Relaxed structures from a DFT study of an adatom of Y on free-standing monolayer h-BN

They can include metastable forms and reference structures, such as a clean host or a free molecule. Learned potentials proposed many of the starting structures, and made any amorphous part.

A slab (B81N81Y, charge +2, net moment 1 μB), relaxed in HSE06:
163
Lattice="22.4557 0 0 -11.2278 19.4472 0 0 0 16" pbc="T T F"
B 9.984 0.003 6.836
N 9.982 1.442 6.838
B 8.739 2.165 6.842
B 11.228 2.164 6.845
N 8.735 3.602 6.839
N 11.228 3.602 6.848
B 7.492 4.325 6.84
B 9.983 4.323 6.841
N 4.992 5.762 6.841
N 7.487 5.762 6.834
N 9.981 5.762 6.845
B 3.748 6.486 6.839
B 6.243 6.484 6.832
B 8.736 6.481 6.84
N 1.248 7.921 6.831
N 3.744 7.922 6.822
N 6.24 7.922 6.829
N 8.734 7.922 6.85
B 0 8.644 6.831
B 2.497 8.644 6.818
B 4.993 8.642 6.822
B 7.487 8.639 6.843
N -2.496 10.083 6.841
N 0 10.083 6.815
N 2.496 10.083 6.808
N 4.992 10.083 6.822
B -1.247 10.804 6.822
B 1.248 10.804 6.806
B 3.743 10.802 6.812
B 6.238 10.798 6.844
N -1.248 12.245 6.816
N 1.249 12.245 6.802
N 3.745 12.245 6.816
B -2.494 12.964 6.831
B 0 12.965 6.807
B 2.495 12.964 6.809
B 4.988 12.961 6.84
N -2.497 14.407 6.832
N 0 14.407 6.81
N 2.497 14.407 6.818
B -1.246 15.127 6.82
B 1.247 15.127 6.816
B 3.739 15.126 6.843
N -1.247 16.568 6.826
N 1.248 16.568 6.828
B -2.489 17.289 6.842
B 0.001 17.289 6.827
N -2.494 18.729 6.845
N 0.001 18.729 6.835
B 5.011 0.01 6.932
B 7.496 0.005 6.864
B 12.473 0.003 6.85
B 14.961 0.005 6.903
N 4.994 1.443 6.919
N 7.488 1.442 6.86
N 12.475 1.442 6.857
N 14.969 1.442 6.912
B 3.762 2.173 6.93
B 6.251 2.168 6.876
B 13.717 2.165 6.881
B 16.205 2.168 6.944
N 1.25 3.6 6.927
N 3.746 3.601 6.894
N 6.241 3.602 6.858
N 13.722 3.602 6.881
N 16.216 3.602 6.93
B 0 4.331 6.919
B 2.505 4.331 6.892
B 5 4.328 6.861
B 12.474 4.323 6.863
B 14.964 4.325 6.899
B 17.456 4.328 6.935
B 19.951 4.332 6.948
N -2.497 5.761 6.91
N 0 5.759 6.884
N 2.497 5.761 6.861
N 12.475 5.762 6.867
N 14.969 5.762 6.892
N 17.464 5.762 6.911
B -1.25 6.486 6.881
B 1.25 6.486 6.856
B 11.228 6.48 6.86
B 13.721 6.481 6.88
B 16.214 6.483 6.896
B 18.708 6.486 6.898
N -3.744 7.922 6.876
N -1.248 7.921 6.853
N 11.228 7.921 6.875
N 13.722 7.922 6.889
N 16.217 7.922 6.889
B -2.496 8.644 6.855
B 9.981 8.636 6.873
B 12.475 8.636 6.893
B 14.969 8.639 6.893
B 17.464 8.642 6.878
N -4.991 10.083 6.874
N 7.487 10.083 6.858
N 9.981 10.081 6.902
N 12.475 10.081 6.922
N 14.97 10.082 6.906
B -3.743 10.802 6.854
B 8.733 10.793 6.893
B 11.228 10.789 6.934
B 13.724 10.792 6.928
B 16.219 10.798 6.894
N -6.239 12.244 6.906
N -3.745 12.245 6.852
N 6.24 12.244 6.86
N 8.735 12.242 6.926
B -4.988 12.961 6.879
B 7.482 12.953 6.901
B 14.974 12.951 6.943
N -4.993 14.407 6.883
N 4.993 14.407 6.854
N 7.488 14.404 6.921
B -6.229 15.121 6.919
B -3.738 15.126 6.857
B 6.23 15.121 6.893
N -6.238 16.569 6.928
N -3.743 16.568 6.862
N 3.744 16.568 6.866
N 6.238 16.569 6.925
B -4.977 17.29 6.894
B 2.49 17.289 6.851
B 4.978 17.289 6.908
N -4.988 18.729 6.896
N 2.495 18.729 6.866
N 4.989 18.729 6.936
B -0.001 0.038 6.99
B 2.532 0.021 7.037
B 17.446 0.009 6.992
N 0 1.442 6.993
N 2.498 1.441 6.989
N 17.462 1.442 6.996
B 1.264 2.181 6.962
B 18.694 2.174 7.01
B 21.193 2.182 7.005
N -1.249 3.6 6.963
N 18.71 3.602 6.97
N 11.228 12.24 6.985
N 13.722 12.242 6.962
B 9.978 12.943 6.982
B 12.477 12.941 7.001
N -7.487 14.404 6.96
N 9.981 14.404 7.042
B 8.722 15.104 6.972
B 13.734 15.101 7.001
N -8.732 16.565 6.994
N 8.729 16.564 6.977
B -9.949 17.267 6.986
B -7.459 17.29 6.964
B 7.461 17.288 6.978
N -7.483 18.73 6.991
B 19.923 0.021 7.114
N 19.958 1.441 7.07
N 12.475 14.402 7.062
B 11.227 15.082 7.103
B 9.941 17.263 7.059
N -9.989 18.722 7.128
N 7.485 18.728 7.053
N 11.233 16.577 7.205
N 9.993 18.725 7.216
Y 11.28 18.031 9.198

A slab (B81N81Y, charge +2, net moment 1 μB), relaxed in HSE06:
163
Lattice="22.4557 0 0 -11.2278 19.4472 0 0 0 16" pbc="T T F"
B -0.001 -0.001 6.852
B 7.494 0.003 7.04
B 9.983 0.002 7.017
B 12.472 0.002 7.017
B 14.96 0.003 7.043
N 7.487 1.442 7.044
N 9.98 1.441 7.02
N 12.474 1.441 7.021
N 14.967 1.442 7.046
B 8.739 2.165 7.028
B 11.227 2.164 7.018
B 13.715 2.165 7.03
N 8.734 3.602 7.028
N 11.227 3.602 7.019
N 13.72 3.602 7.03
B 7.494 4.326 7.035
B 9.983 4.324 7.02
B 12.472 4.324 7.021
B 14.961 4.326 7.039
N 4.992 5.763 7.045
N 7.487 5.763 7.028
N 9.98 5.762 7.019
N 12.474 5.762 7.021
N 14.967 5.763 7.034
B 1.251 6.489 7.048
B 3.75 6.488 7.041
B 6.244 6.486 7.029
B 8.736 6.483 7.02
B 11.227 6.482 7.018
B 13.718 6.483 7.025
B 16.21 6.486 7.036
B 18.704 6.488 7.048
N -3.745 7.922 7.033
N -1.249 7.92 7.032
N 1.247 7.92 7.029
N 3.743 7.922 7.025
N 6.239 7.922 7.021
N 8.733 7.922 7.019
N 11.227 7.922 7.022
N 13.721 7.922 7.026
N 16.216 7.922 7.03
B -2.499 8.645 7.025
B -0.001 8.646 7.021
B 2.497 8.645 7.019
B 4.993 8.644 7.018
B 7.487 8.641 7.019
B 9.981 8.639 7.022
B 12.474 8.639 7.025
B 14.967 8.641 7.027
B 17.461 8.644 7.027
N -4.992 10.083 7.023
N -2.497 10.082 7.015
N -0.001 10.081 7.009
N 2.495 10.082 7.008
N 4.991 10.083 7.013
N 7.485 10.082 7.022
N 9.98 10.081 7.031
N 12.474 10.081 7.034
N 14.969 10.082 7.03
B -3.744 10.803 7.016
B -1.249 10.804 7.007
B 1.247 10.804 7.004
B 3.743 10.803 7.008
B 6.238 10.8 7.018
B 8.732 10.795 7.031
B 11.227 10.793 7.04
B 13.722 10.795 7.037
B 16.216 10.8 7.027
N -6.24 12.243 7.033
N -3.745 12.244 7.015
N -1.249 12.244 7.003
N 1.247 12.244 7
N 3.743 12.244 7.008
N 6.238 12.243 7.026
N 8.732 12.241 7.048
B -4.99 12.96 7.025
B -2.496 12.964 7.007
B -0.001 12.964 6.999
B 2.494 12.964 7.003
B 4.989 12.961 7.019
B 7.483 12.954 7.044
B 14.971 12.954 7.048
N -4.994 14.406 7.031
N -2.497 14.406 7.009
N -0.001 14.406 6.999
N 2.496 14.406 7.006
N 4.992 14.406 7.029
B -6.234 15.118 7.05
B -3.741 15.124 7.02
B -1.247 15.125 7.003
B 1.246 15.125 7.002
B 3.74 15.124 7.019
N -3.745 16.568 7.027
N -1.249 16.567 7.007
N 1.248 16.567 7.007
N 3.744 16.568 7.028
B -4.983 17.286 7.047
B -2.492 17.287 7.018
B -0.001 17.287 7.007
B 2.491 17.287 7.018
N -2.496 18.728 7.024
N -0.001 18.728 7.012
N 2.494 18.728 7.025
B 2.532 0.011 7.106
B 5.009 0.006 7.081
B 17.445 0.006 7.086
B 19.922 0.011 7.113
N -0.001 1.423 7.137
N 2.499 1.443 7.133
N 4.994 1.443 7.089
N 17.46 1.443 7.092
N 19.955 1.443 7.136
B 1.276 2.188 7.107
B 3.77 2.177 7.103
B 6.253 2.168 7.061
B 16.201 2.168 7.064
B 18.684 2.177 7.105
B 21.178 2.187 7.109
N -1.25 3.599 7.105
N 1.248 3.599 7.103
N 3.746 3.603 7.09
N 6.241 3.603 7.055
N 16.214 3.603 7.058
N 18.708 3.603 7.092
B -0.001 4.336 7.085
B 2.51 4.335 7.082
B 5.004 4.331 7.061
B 17.45 4.331 7.066
B 19.944 4.335 7.085
N -2.498 5.761 7.063
N -0.001 5.758 7.063
N 2.497 5.761 7.059
N 17.462 5.763 7.051
B -1.252 6.489 7.051
N 11.227 12.24 7.06
N 13.722 12.241 7.051
B 9.978 12.946 7.065
B 12.476 12.946 7.066
N -7.488 14.403 7.063
N 7.487 14.403 7.063
N 9.98 14.4 7.094
N 12.474 14.4 7.093
B 6.233 15.118 7.051
B 8.728 15.105 7.087
B 11.227 15.092 7.107
B 13.727 15.105 7.085
N -8.736 16.565 7.105
N -6.242 16.567 7.062
N 6.24 16.568 7.066
N 8.734 16.565 7.11
N 11.227 16.56 7.137
B 9.971 17.247 7.113
B 12.484 17.247 7.109
B -7.473 17.278 7.084
B 4.981 17.286 7.05
B 7.471 17.278 7.09
N -9.996 18.735 7.137
N -7.487 18.729 7.103
N -4.991 18.729 7.058
N 4.989 18.729 7.062
N 7.485 18.729 7.109
N 9.995 18.735 7.144
Y 0.007 0.003 9.148

A slab (B81N81Y, charge +1, net moment 2 μB), relaxed in HSE06:
163
Lattice="22.4557 0 0 -11.2278 19.4472 0 0 0 16" pbc="T T F"
B 7.491 0.003 6.848
B 9.983 0.002 6.846
N -1.248 3.602 6.842
B -2.499 4.327 6.84
B 0.001 4.327 6.837
N -2.496 5.762 6.83
N 0.001 5.761 6.829
N 2.497 5.762 6.848
N 17.465 5.762 6.84
B -3.745 6.484 6.829
B -1.248 6.485 6.823
B 1.249 6.485 6.834
B 16.216 6.483 6.842
N -3.743 7.922 6.82
N -1.248 7.922 6.817
N 1.248 7.922 6.828
N 3.744 7.922 6.847
N 16.218 7.922 6.833
B -4.991 8.642 6.82
B -2.496 8.644 6.813
B 0 8.644 6.818
B 2.496 8.643 6.835
B 14.97 8.641 6.838
N -4.991 10.083 6.811
N -2.496 10.083 6.806
N 0 10.083 6.813
N 2.496 10.083 6.83
N 4.991 10.083 6.85
N 14.97 10.083 6.829
B -6.237 10.801 6.814
B -3.743 10.803 6.803
B -1.247 10.804 6.806
B 1.248 10.804 6.819
B 3.743 10.803 6.838
B 13.723 10.798 6.84
N -6.239 12.244 6.806
N -3.744 12.245 6.797
N -1.248 12.245 6.803
N 1.248 12.244 6.817
N 3.743 12.244 6.835
N 13.722 12.243 6.836
B -7.483 12.958 6.816
B -4.989 12.963 6.797
B -2.494 12.964 6.798
B 0 12.965 6.81
B 2.494 12.964 6.825
B 4.989 12.962 6.843
N -7.486 14.404 6.81
N -4.992 14.406 6.794
N -2.496 14.406 6.8
N 0 14.406 6.813
N 2.495 14.406 6.827
N 4.991 14.405 6.841
B -8.727 15.112 6.829
B -6.233 15.123 6.8
B -3.74 15.126 6.8
B -1.247 15.126 6.809
B 1.247 15.126 6.822
B 3.74 15.125 6.836
N -8.73 16.565 6.815
N -6.237 16.568 6.814
N -3.743 16.567 6.813
N -1.247 16.567 6.819
N 1.248 16.567 6.83
N 3.742 16.567 6.843
B -7.47 17.288 6.835
B -4.983 17.288 6.823
B -2.492 17.288 6.822
B 0 17.287 6.83
B 2.492 17.287 6.841
N -4.989 18.728 6.845
N -2.494 18.728 6.838
N 0 18.728 6.842
B -0.005 0.028 6.906
B 2.517 0.012 6.946
B 5.002 0.005 6.87
B 12.474 0.001 6.851
B 14.966 0.002 6.859
B 17.456 0.004 6.881
B 19.941 0.012 6.931
N 0.001 1.447 6.856
N 2.497 1.439 6.913
N 4.992 1.441 6.884
N 7.487 1.441 6.864
N 9.981 1.441 6.859
N 12.476 1.441 6.861
N 14.97 1.441 6.865
N 17.465 1.441 6.879
N 19.961 1.44 6.893
B -1.253 2.173 6.858
B 1.255 2.173 6.871
B 3.753 2.167 6.888
B 6.245 2.165 6.873
B 8.737 2.163 6.865
B 11.229 2.162 6.863
B 13.721 2.162 6.864
B 16.212 2.164 6.867
B 18.705 2.167 6.873
N 1.25 3.602 6.853
N 3.745 3.601 6.872
N 6.24 3.602 6.875
N 8.734 3.602 6.873
N 11.228 3.601 6.87
N 13.723 3.601 6.866
N 16.217 3.601 6.861
N 18.712 3.601 6.853
B 2.5 4.327 6.857
B 4.996 4.325 6.87
B 7.489 4.323 6.874
B 9.982 4.322 6.873
B 12.475 4.322 6.868
B 14.968 4.323 6.86
B 17.461 4.324 6.85
N 4.992 5.762 6.864
N 7.487 5.762 6.874
N 9.981 5.762 6.875
N 12.476 5.762 6.868
N 14.97 5.762 6.854
B 3.746 6.484 6.853
B 6.24 6.483 6.867
B 8.735 6.481 6.874
B 11.228 6.481 6.871
B 13.722 6.481 6.858
N 6.239 7.922 6.864
N 8.734 7.922 6.873
N 11.228 7.922 6.869
N 13.723 7.922 6.852
B 4.991 8.642 6.853
B 7.486 8.641 6.868
B 9.981 8.639 6.872
B 12.476 8.639 6.859
N 7.486 10.083 6.866
N 9.981 10.082 6.873
N 12.476 10.082 6.857
B 6.238 10.801 6.856
B 8.733 10.798 6.871
B 11.228 10.796 6.869
N 6.239 12.243 6.855
N 8.734 12.243 6.875
N 11.228 12.243 6.879
B 7.483 12.958 6.865
B 9.98 12.954 6.888
B 12.477 12.952 6.863
N 7.485 14.403 6.864
N 9.982 14.405 6.915
N 12.475 14.404 6.879
B 6.233 15.122 6.851
B 8.725 15.114 6.882
B 11.229 15.101 6.938
N 6.236 16.566 6.858
N 8.725 16.561 6.875
B -9.957 17.271 6.857
B 4.983 17.287 6.854
B 7.472 17.284 6.875
B 9.954 17.275 6.929
N -7.484 18.728 6.888
N 2.495 18.728 6.85
N 4.99 18.728 6.865
N 7.486 18.727 6.905
N 11.234 16.574 7.006
N -9.986 18.719 7.018
N 9.989 18.724 6.987
Y 11.26 17.993 9.206

A slab (B81N81Y, net moment 3 μB), relaxed in HSE06:
163
Lattice="22.4557 0 0 -11.2278 19.4472 0 0 0 16" pbc="T T F"
B 12.475 0 6.839
B 14.969 0 6.834
N 12.475 1.441 6.845
N 14.97 1.441 6.839
B 13.722 2.161 6.843
B 16.217 2.161 6.842
N -1.249 3.609 6.831
N 1.249 3.609 6.841
N 13.723 3.601 6.847
N 16.217 3.602 6.838
N 18.712 3.603 6.834
B -2.497 4.326 6.828
B 0 4.327 6.829
B 2.497 4.326 6.844
B 14.97 4.322 6.843
B 17.465 4.323 6.833
N -2.496 5.765 6.821
N 0 5.766 6.82
N 2.496 5.765 6.834
N 14.97 5.762 6.845
N 17.465 5.763 6.83
B -3.744 6.484 6.825
B -1.248 6.485 6.819
B 1.248 6.485 6.825
B 3.744 6.484 6.84
B 16.217 6.483 6.838
N -3.743 7.924 6.827
N -1.248 7.925 6.82
N 1.248 7.925 6.823
N 3.743 7.924 6.836
N 16.218 7.923 6.841
B -4.99 8.643 6.836
B -2.495 8.644 6.824
B 0 8.644 6.822
B 2.495 8.644 6.828
B 4.99 8.643 6.841
N -4.99 10.083 6.839
N -2.495 10.084 6.828
N 0 10.084 6.823
N 2.495 10.084 6.827
N 4.99 10.083 6.837
B -6.237 10.802 6.848
B -3.742 10.803 6.834
B -1.247 10.804 6.826
B 1.247 10.804 6.824
B 3.742 10.803 6.829
B 6.237 10.802 6.842
N -3.741 12.243 6.837
N -1.247 12.244 6.829
N 1.247 12.244 6.824
N 3.741 12.243 6.825
N 6.236 12.242 6.837
B -4.988 12.963 6.844
B -2.494 12.964 6.834
B 0 12.965 6.827
B 2.494 12.964 6.823
B 4.988 12.963 6.828
B 7.483 12.961 6.848
N -4.987 14.403 6.846
N -2.493 14.405 6.837
N 0 14.405 6.828
N 2.494 14.405 6.822
N 4.987 14.403 6.823
N 7.48 14.4 6.845
B -3.74 15.125 6.844
B -1.247 15.125 6.835
B 1.247 15.125 6.826
B 3.74 15.125 6.821
B 6.233 15.123 6.832
N -3.739 16.565 6.849
N -1.247 16.566 6.839
N 1.247 16.566 6.828
N 3.739 16.565 6.823
N 6.231 16.564 6.834
B -2.493 17.286 6.847
B 0 17.287 6.836
B 2.493 17.286 6.827
B 4.986 17.286 6.83
N 0 18.727 6.841
N 2.494 18.727 6.831
N 4.988 18.727 6.836
B 2.504 0.006 6.945
B 4.993 0 6.888
B 7.487 0 6.864
B 9.981 0 6.85
B 17.463 0 6.855
B 19.951 0.006 6.924
N 2.496 1.444 6.902
N 4.991 1.441 6.884
N 7.486 1.441 6.868
N 9.981 1.441 6.856
N 17.465 1.441 6.852
N 19.96 1.443 6.881
N 0 1.462 6.878
B -1.248 2.171 6.861
B 1.248 2.171 6.872
B 3.744 2.163 6.881
B 6.239 2.161 6.873
B 8.733 2.161 6.863
B 11.228 2.161 6.853
B 18.711 2.163 6.854
N 3.744 3.603 6.859
N 6.238 3.602 6.867
N 8.733 3.601 6.866
N 11.228 3.601 6.858
B 4.991 4.323 6.859
B 7.486 4.322 6.865
B 9.981 4.322 6.864
B 12.475 4.322 6.855
N 4.991 5.763 6.85
N 7.486 5.762 6.862
N 9.98 5.762 6.866
N 12.475 5.762 6.859
B 6.238 6.483 6.855
B 8.733 6.482 6.864
B 11.228 6.482 6.864
B 13.723 6.482 6.854
N 6.238 7.923 6.851
N 8.733 7.922 6.864
N 11.228 7.922 6.867
N 13.723 7.923 6.857
B 7.485 8.643 6.856
B 9.98 8.643 6.867
B 12.475 8.643 6.865
B 14.97 8.643 6.851
N 7.485 10.083 6.853
N 9.98 10.083 6.87
N 12.475 10.083 6.87
N 14.971 10.083 6.855
B 8.732 10.803 6.862
B 11.228 10.803 6.876
B 13.723 10.803 6.866
N -6.236 12.242 6.851
N 8.732 12.243 6.863
N 11.228 12.243 6.888
N 13.724 12.243 6.872
B -7.482 12.961 6.863
B 9.979 12.962 6.885
B 12.476 12.962 6.891
N -7.48 14.4 6.866
N 9.978 14.403 6.906
N 12.477 14.403 6.914
B -8.724 15.12 6.892
B -6.233 15.123 6.858
B 8.724 15.12 6.876
B 11.228 15.115 6.948
N -8.714 16.555 6.9
N -6.23 16.564 6.865
N 8.714 16.555 6.881
B -7.476 17.282 6.891
B -4.985 17.286 6.861
B 7.476 17.282 6.864
N -7.482 18.726 6.911
N -4.988 18.727 6.87
N -2.494 18.727 6.853
N 7.482 18.726 6.882
B -0.001 0.026 6.974
N 11.227 16.566 6.991
B -9.958 17.274 6.986
B 9.957 17.274 6.976
N -9.98 18.728 6.99
N 9.979 18.728 6.979
Y 11.219 18.012 9.181

A slab (B81N81Y, net moment 1 μB), relaxed in HSE06:
163
Lattice="22.4557 0 0 -11.2278 19.4472 0 0 0 16" pbc="T T F"
B 7.484 0.003 6.725
B 9.979 0.003 6.705
B 12.473 0.003 6.697
B 14.967 0.003 6.699
B 17.461 0.004 6.716
N -0.002 1.447 6.742
N 7.484 1.443 6.733
N 9.979 1.443 6.711
N 12.473 1.443 6.7
N 14.968 1.443 6.698
N 17.463 1.444 6.709
N 19.957 1.444 6.728
B -1.253 2.167 6.727
B 6.237 2.164 6.749
B 8.731 2.164 6.724
B 11.226 2.164 6.707
B 13.72 2.164 6.699
B 16.214 2.164 6.701
B 18.708 2.165 6.713
N -1.25 3.605 6.712
N 1.246 3.605 6.739
N 6.236 3.604 6.744
N 8.731 3.604 6.726
N 11.226 3.604 6.71
N 13.721 3.604 6.7
N 16.215 3.604 6.696
N 18.71 3.604 6.701
B -2.498 4.325 6.703
B -0.002 4.325 6.72
B 2.495 4.325 6.742
B 4.99 4.325 6.744
B 7.484 4.324 6.734
B 9.979 4.324 6.72
B 12.473 4.324 6.706
B 14.968 4.325 6.697
B 17.462 4.325 6.696
N -2.497 5.765 6.695
N -0.002 5.764 6.709
N 2.494 5.765 6.728
N 4.989 5.765 6.735
N 7.484 5.765 6.732
N 9.979 5.765 6.722
N 12.473 5.765 6.709
N 14.968 5.765 6.696
N 17.463 5.765 6.691
B -3.745 6.485 6.691
B -1.249 6.485 6.699
B 1.246 6.485 6.715
B 3.742 6.485 6.729
B 6.237 6.485 6.733
B 8.731 6.485 6.728
B 11.226 6.485 6.718
B 13.721 6.485 6.704
B 16.216 6.485 6.693
N -3.744 7.925 6.686
N -1.249 7.925 6.692
N 1.246 7.925 6.707
N 3.741 7.925 6.721
N 6.236 7.925 6.73
N 8.731 7.925 6.73
N 11.226 7.926 6.722
N 13.721 7.926 6.706
N 16.216 7.925 6.691
B -4.992 8.645 6.687
B -2.497 8.645 6.687
B -0.001 8.645 6.697
B 2.494 8.646 6.712
B 4.989 8.645 6.725
B 7.484 8.645 6.732
B 9.979 8.645 6.731
B 12.474 8.646 6.718
B 14.969 8.646 6.699
N -4.991 10.085 6.685
N -2.496 10.086 6.682
N -0.001 10.086 6.691
N 2.494 10.086 6.706
N 4.989 10.086 6.721
N 7.484 10.086 6.734
N 9.979 10.086 6.739
N 12.474 10.086 6.726
N 14.969 10.086 6.701
B -6.239 10.805 6.693
B -3.744 10.806 6.682
B -1.249 10.806 6.685
B 1.246 10.806 6.696
B 3.741 10.806 6.712
B 6.236 10.806 6.729
B 8.731 10.805 6.741
B 11.226 10.806 6.742
B 13.721 10.806 6.717
N -6.238 12.245 6.692
N -3.743 12.246 6.679
N -1.248 12.246 6.681
N 1.246 12.247 6.692
N 3.741 12.247 6.708
N 6.236 12.246 6.729
N 8.731 12.246 6.749
N 13.721 12.247 6.724
B -7.485 12.965 6.709
B -4.99 12.966 6.685
B -2.496 12.967 6.68
B -0.001 12.967 6.686
B 2.493 12.967 6.698
B 4.988 12.967 6.717
B 7.483 12.965 6.742
N -7.483 14.404 6.709
N -4.99 14.407 6.686
N -2.495 14.407 6.681
N -0.001 14.407 6.685
N 2.493 14.408 6.695
N 4.988 14.407 6.713
N 7.482 14.406 6.742
B -8.727 15.124 6.747
B -6.236 15.126 6.701
B -3.743 15.127 6.687
B -1.248 15.128 6.685
B 1.246 15.128 6.69
B 3.74 15.128 6.702
B 6.234 15.127 6.725
N -6.234 16.567 6.714
N -3.742 16.568 6.697
N -1.248 16.568 6.689
N 1.246 16.569 6.69
N 3.74 16.569 6.7
N 6.234 16.569 6.718
B -4.988 17.289 6.715
B -2.495 17.289 6.698
B -0.002 17.289 6.692
B 2.492 17.289 6.695
B 4.986 17.289 6.708
B 7.478 17.289 6.735
N -4.991 18.73 6.733
N -2.496 18.73 6.707
N -0.002 18.73 6.696
N 2.493 18.73 6.695
N 4.987 18.73 6.705
N 7.482 18.73 6.734
B -0.004 0.017 6.794
B 2.502 0.01 6.839
B 4.99 0.003 6.765
B 19.951 0.007 6.757
N 2.494 1.445 6.792
N 4.989 1.443 6.768
B 1.248 2.168 6.761
B 3.744 2.165 6.772
N 3.742 3.604 6.752
N 11.226 12.247 6.759
B 9.978 12.964 6.768
B 12.474 12.966 6.756
N 9.977 14.407 6.79
N 12.473 14.409 6.783
B 8.727 15.124 6.765
B 11.224 15.116 6.834
N -8.719 16.56 6.751
N 8.725 16.566 6.752
B -7.479 17.285 6.752
B 9.963 17.283 6.808
N -7.487 18.73 6.793
N 9.978 18.731 6.8
N 11.22 16.574 6.892
B -9.962 17.275 6.881
N -9.988 18.734 6.896
Y 11.591 17.722 9.321

A slab (B81N81Y, charge -1, net moment 2 μB), relaxed in r2SCAN+rVV10:
163
Lattice="22.4948 0 0 -11.2474 19.4811 0 0 0 16" pbc="T T F"
B -1.249 6.494 6.744
B 1.25 6.494 6.736
N -3.749 7.938 6.736
N -1.25 7.939 6.703
N 1.25 7.939 6.697
N 3.749 7.938 6.722
B -4.998 8.658 6.748
B -2.499 8.658 6.705
B 0 8.658 6.686
B 2.5 8.658 6.697
B 4.999 8.658 6.736
N -4.998 10.101 6.728
N -2.499 10.101 6.682
N 0 10.102 6.667
N 2.499 10.101 6.677
N 4.998 10.101 6.72
B -3.749 10.823 6.699
B -1.25 10.823 6.67
B 1.25 10.823 6.669
B 3.749 10.823 6.694
N -3.747 12.264 6.691
N -1.249 12.265 6.667
N 1.249 12.265 6.667
N 3.748 12.265 6.691
B -4.998 12.987 6.723
B -2.499 12.987 6.68
B 0 12.987 6.67
B 2.5 12.987 6.681
B 4.998 12.987 6.727
N -4.994 14.428 6.73
N -2.497 14.429 6.687
N 0 14.43 6.677
N 2.498 14.429 6.691
N 4.995 14.428 6.741
B -3.749 15.151 6.717
B -1.249 15.152 6.69
B 1.25 15.152 6.693
B 3.749 15.151 6.728
N -3.745 16.594 6.739
N -1.249 16.594 6.71
N 1.249 16.595 6.716
B -2.499 17.316 6.739
B 0 17.316 6.728
B 7.496 -0.002 6.804
B 9.997 -0.001 6.778
B 12.498 -0.001 6.786
B 14.999 -0.002 6.826
N 7.499 1.443 6.824
N 9.998 1.443 6.805
N 12.497 1.443 6.812
N 14.997 1.443 6.845
B 6.245 2.162 6.843
B 8.746 2.163 6.82
B 11.248 2.163 6.816
B 13.749 2.163 6.833
N -1.251 3.617 6.839
N 1.251 3.617 6.829
N 3.749 3.61 6.833
N 6.248 3.608 6.83
N 8.748 3.607 6.827
N 11.248 3.607 6.827
N 13.747 3.607 6.836
B -2.498 4.331 6.826
B 0 4.332 6.809
B 2.498 4.331 6.809
B 4.996 4.328 6.817
B 7.496 4.328 6.825
B 9.997 4.329 6.828
B 12.498 4.329 6.83
B 14.999 4.328 6.839
B 17.499 4.328 6.84
N -2.5 5.776 6.776
N 0 5.777 6.755
N 2.5 5.776 6.76
N 4.999 5.773 6.785
N 7.498 5.772 6.812
N 9.998 5.772 6.827
N 12.497 5.772 6.828
N 14.997 5.772 6.825
N 17.496 5.773 6.805
B -3.748 6.494 6.773
B 3.749 6.494 6.755
B 6.247 6.493 6.789
B 8.747 6.494 6.819
B 11.248 6.494 6.83
B 13.748 6.494 6.825
B 16.248 6.493 6.805
N 6.248 7.937 6.769
N 8.748 7.937 6.814
N 11.248 7.937 6.833
N 13.747 7.937 6.82
N 16.247 7.937 6.782
B 7.498 8.659 6.79
B 9.998 8.661 6.83
B 12.497 8.66 6.832
B 14.997 8.659 6.798
N 7.498 10.101 6.785
N 9.997 10.101 6.837
N 12.498 10.101 6.839
N 14.998 10.101 6.79
B -6.248 10.823 6.757
B 6.248 10.823 6.753
B 8.748 10.826 6.82
B 13.747 10.826 6.821
N -6.245 12.263 6.752
N 6.246 12.263 6.754
N 8.746 12.265 6.833
N 13.749 12.265 6.831
B -7.496 12.988 6.799
B 7.497 12.988 6.804
N -7.491 14.424 6.809
N 7.491 14.425 6.82
B -6.246 15.151 6.781
B 6.247 15.151 6.796
N -6.24 16.591 6.803
N 3.746 16.594 6.756
N 6.24 16.591 6.824
B -4.998 17.315 6.787
B 2.5 17.316 6.752
B 4.998 17.315 6.809
N -4.997 18.758 6.816
N -2.499 18.759 6.769
N 0 18.759 6.76
N 2.499 18.759 6.785
N 4.997 18.758 6.842
N 2.5 1.447 6.924
N 4.999 1.443 6.869
N 17.496 1.443 6.896
N 19.996 1.447 6.943
N 0 1.469 6.931
B -1.246 2.171 6.908
B 1.246 2.171 6.898
B 3.744 2.162 6.879
B 16.25 2.162 6.867
B 18.751 2.162 6.903
N 16.247 3.608 6.853
N 18.746 3.61 6.857
B 11.248 10.827 6.853
N 11.248 12.265 6.878
B 9.997 12.993 6.882
B 12.498 12.993 6.88
N 9.995 14.428 6.924
N 12.501 14.428 6.919
B -8.74 15.152 6.881
B 8.741 15.152 6.892
N -8.725 16.582 6.91
N 8.726 16.582 6.926
B -7.495 17.31 6.877
B 7.495 17.31 6.898
N -7.495 18.757 6.912
N 7.495 18.757 6.937
B -6.253 19.478 6.869
B 6.253 19.478 6.896
B 2.499 -0.001 6.979
B 19.997 -0.001 6.997
B 11.248 15.153 6.981
N 11.248 16.591 7.049
N -9.994 18.761 7.049
B 0.001 0.027 7.105
B -9.973 17.303 7.093
B 9.975 17.302 7.103
N 9.995 18.761 7.059
Y 11.256 18.031 9.333
